Relaxed point defects in MgAl2O4 (Fd-3m)

Each is one defect in a periodic cell, named by the atoms that it adds and removes. Nearby atoms may have rearranged, and its site needn't be the most stable one. Unless it was free, the lattice is the bulk crystal's, which may come from another functional.

One O vacancy (Al32Mg16O63), relaxed in HSE06:
111
Lattice="-8.0768 8.0768 0 0 -8.0768 -8.0768 -8.0768 0 8.0768" pbc="T T T"
Al -2.012 -6.062 -8.073
Al -6.062 -2.012 -8.073
O -2.131 -6.166 -6.166
O -6.166 -2.131 -6.166
Al -2.012 -8.073 -6.062
Al -4.037 -6.057 -6.057
Al -6.057 -4.037 -6.057
Al -8.073 -2.012 -6.062
O -4.148 -4.148 -5.946
O -8.177 -0.1 -5.95
Mg -1.008 -5.049 -5.049
Mg -5.049 -1.008 -5.049
O -8.192 -1.913 -4.15
O -9.99 -0.115 -4.15
O -4.148 -5.946 -4.148
O -5.946 -4.148 -4.148
Al -6.057 -6.057 -4.037
Al -4.038 -4.038 -4.038
Al -2.018 -2.018 -4.037
Al -8.082 -0.006 -4.041
Al -6.07 2.007 -4.037
O -2.127 -3.927 -3.927
O -3.927 -2.127 -3.927
O -6.173 0.101 -3.923
O -7.976 1.904 -3.923
Mg -7.068 -3.03 -3.03
Mg -11.107 1.009 -3.03
O -6.166 -6.166 -2.131
O -3.927 -3.927 -2.127
O -10.214 -2.137 -2.137
O -2.126 -2.126 -2.126
O -7.969 0.108 -2.127
O -6.169 1.908 -2.132
Al -6.062 -8.073 -2.012
Al -8.073 -6.062 -2.012
Al -2.018 -4.037 -2.018
Al -4.037 -2.018 -2.018
Al -6.06 -0.003 -2.015
Al -8.08 2.016 -2.015
O -8.192 -4.15 -1.913
O -5.949 -1.909 -1.909
O -12.227 -0.115 -1.913
O -4.151 -0.109 -1.909
O -9.986 2.128 -1.909
O -8.186 3.926 -1.909
Mg -5.049 -5.049 -1.008
Mg -9.093 -1.016 -1.016
Mg -1.001 -1.001 -1.001
Mg -5.05 3.026 -1.005
O -8.177 -5.95 -0.1
O -9.99 -4.15 -0.115
O -12.227 -1.913 -0.115
O -4.151 -1.909 -0.109
O -14.026 -0.1 -0.1
O -5.948 -0.109 -0.109
O -8.186 2.129 -0.109
O -9.985 3.926 -0.109
Al -8.082 -4.041 -0.006
Al -6.06 -2.015 -0.003
Al -12.117 -0.006 -0.006
Al -4.036 0.002 0.002
Al -10.091 2.016 -0.003
Al -8.075 4.04 0.002
O -6.173 -3.923 0.101
O -7.969 -2.127 0.108
O -10.204 0.108 0.108
O -2.132 0.111 0.111
O -12 1.904 0.101
O -3.928 1.909 0.111
O -6.167 4.149 0.111
O -7.966 5.944 0.111
Mg -11.107 -3.03 1.009
Mg -7.066 1.011 1.011
Mg -11.108 5.045 1.007
Mg -15.046 1.107 1.107
O -7.976 -3.923 1.904
O -6.169 -2.132 1.908
O -12 0.101 1.904
O -3.928 0.111 1.909
O -10.209 1.908 1.908
O -7.966 4.149 1.909
Al -6.07 -4.037 2.007
Al -8.08 -2.015 2.016
Al -10.091 -0.003 2.016
Al -12.114 2.007 2.007
O -9.986 -1.909 2.128
O -8.186 -0.109 2.129
O -5.947 2.13 2.13
O -12.246 3.907 2.117
O -9.985 6.168 2.125
Mg -5.05 -1.005 3.026
Mg -9.082 3.026 3.026
O -8.186 -1.909 3.926
O -9.985 -0.109 3.926
O -12.246 2.117 3.907
O -14.036 3.907 3.907
Al -8.075 0.002 4.04
Al -12.121 4.032 4.032
Al -10.1 6.053 4.032
O -6.167 0.111 4.149
O -7.966 1.909 4.149
O -10.216 4.139 4.139
O -12.014 5.937 4.139
Mg -11.108 1.007 5.045
Mg -15.147 5.045 5.045
O -7.966 0.111 5.944
O -12.014 4.139 5.937
Al -10.1 4.032 6.053
Al -12.122 6.053 6.053
O -9.985 2.125 6.168
O -14.029 6.168 6.168
